Relaxed structures: In0.0625Ga0.9375As0.5625Sb0.4375/In0.5625Al0.4375As on InP(001)

Each layer is strained to the substrate's lattice, and an alloy is one quasirandom cell.

A superlattice of the two layers (Al11As39Ga22In15Sb9), relaxed in r2SCAN:
96
Lattice="8.3226 0 0 0 8.3226 0 0 0 35.3333" pbc="T T T"
Ga 4.189 0.013 0.815
Ga 4.263 4.155 0.763
Ga 8.211 4.18 0.77
In 8.31 8.298 0.782
As 2.18 0.02 2.248
Sb 2.086 4.154 2.228
As 6.226 4.165 2.261
As 6.154 8.318 2.283
Ga 6.153 6.255 3.634
Ga 2.098 1.989 3.727
Ga 6.224 2.062 3.666
Ga 2.187 6.349 3.67
As 4.172 2.046 5.088
As 8.313 2.017 5.076
Sb 0.002 6.283 5.128
As 4.175 6.286 5.104
Ga 4.161 4.16 6.376
Ga 0.005 4.03 6.483
Ga 4.173 0.016 6.558
Ga 8.314 0.109 6.658
As 2.114 0.047 8.012
As 6.21 0.046 7.997
Sb 2.127 4.13 7.995
Sb 6.2 4.131 7.992
Ga 2.097 6.339 9.429
Ga 6.225 6.359 9.402
Ga 2.203 1.999 9.541
Ga 6.126 1.976 9.516
As 4.179 2.014 11.025
Sb 8.31 2.083 10.972
Sb 8.305 6.24 10.968
Sb 4.177 6.295 11.024
Ga 4.237 4.045 12.422
Ga 8.21 4.157 12.538
Ga 4.165 0.105 12.594
In 0.01 0.003 12.777
Sb 2.107 4.132 13.966
As 6.181 4.116 13.959
As 6.084 0.038 14.127
As 2.249 0.046 14.153
Ga 6.083 6.202 15.352
Ga 6.19 2.111 15.499
Ga 2.255 6.294 15.465
Ga 2.125 2.047 15.586
As 8.299 2.052 16.846
Sb 8.295 6.266 16.756
As 4.209 6.141 16.949
As 4.181 2.176 16.987
Al 4.182 4.168 18.443
In 8.268 0.049 18.533
In 8.3 4.104 18.453
In 4.206 8.31 18.469
As 2.18 4.239 19.877
As 6.14 4.147 19.965
As 2.091 8.241 20.029
As 6.219 0.014 20.16
Al 6.213 2.138 21.433
Al 2.092 6.188 21.379
Al 6.228 6.184 21.396
In 2.111 2.129 21.45
As -0.001 6.122 22.742
As 4.159 6.13 22.765
As 4.28 2.18 22.927
As 8.208 2.187 22.872
Al 4.191 4.202 24.306
Al 8.29 4.195 24.29
In 4.197 8.271 24.302
In 8.28 8.279 24.291
As 2.078 4.169 25.604
As 6.243 4.28 25.722
As 2.083 0.002 25.811
As 6.232 8.216 25.93
In 2.099 2.149 27.292
In 6.227 2.142 27.297
In 2.097 6.183 27.295
Al 6.229 6.188 27.296
As 8.215 6.208 28.721
As 0.005 2.098 28.847
As 4.273 6.122 28.797
As 4.16 2.191 28.918
Al 4.195 4.196 30.336
In 4.187 8.281 30.323
In 8.292 8.271 30.332
In 8.282 4.198 30.385
As 2.199 4.29 31.77
As 6.113 4.169 31.892
As 2.08 8.201 31.881
As 6.238 8.317 31.962
In 2.106 2.122 33.257
Al 6.211 2.096 33.264
Al 2.122 6.203 33.309
Al 6.202 6.228 33.287
As 8.306 6.135 34.598
As 8.212 2.181 34.674
As 4.181 6.255 34.733
As 4.267 2.068 34.76
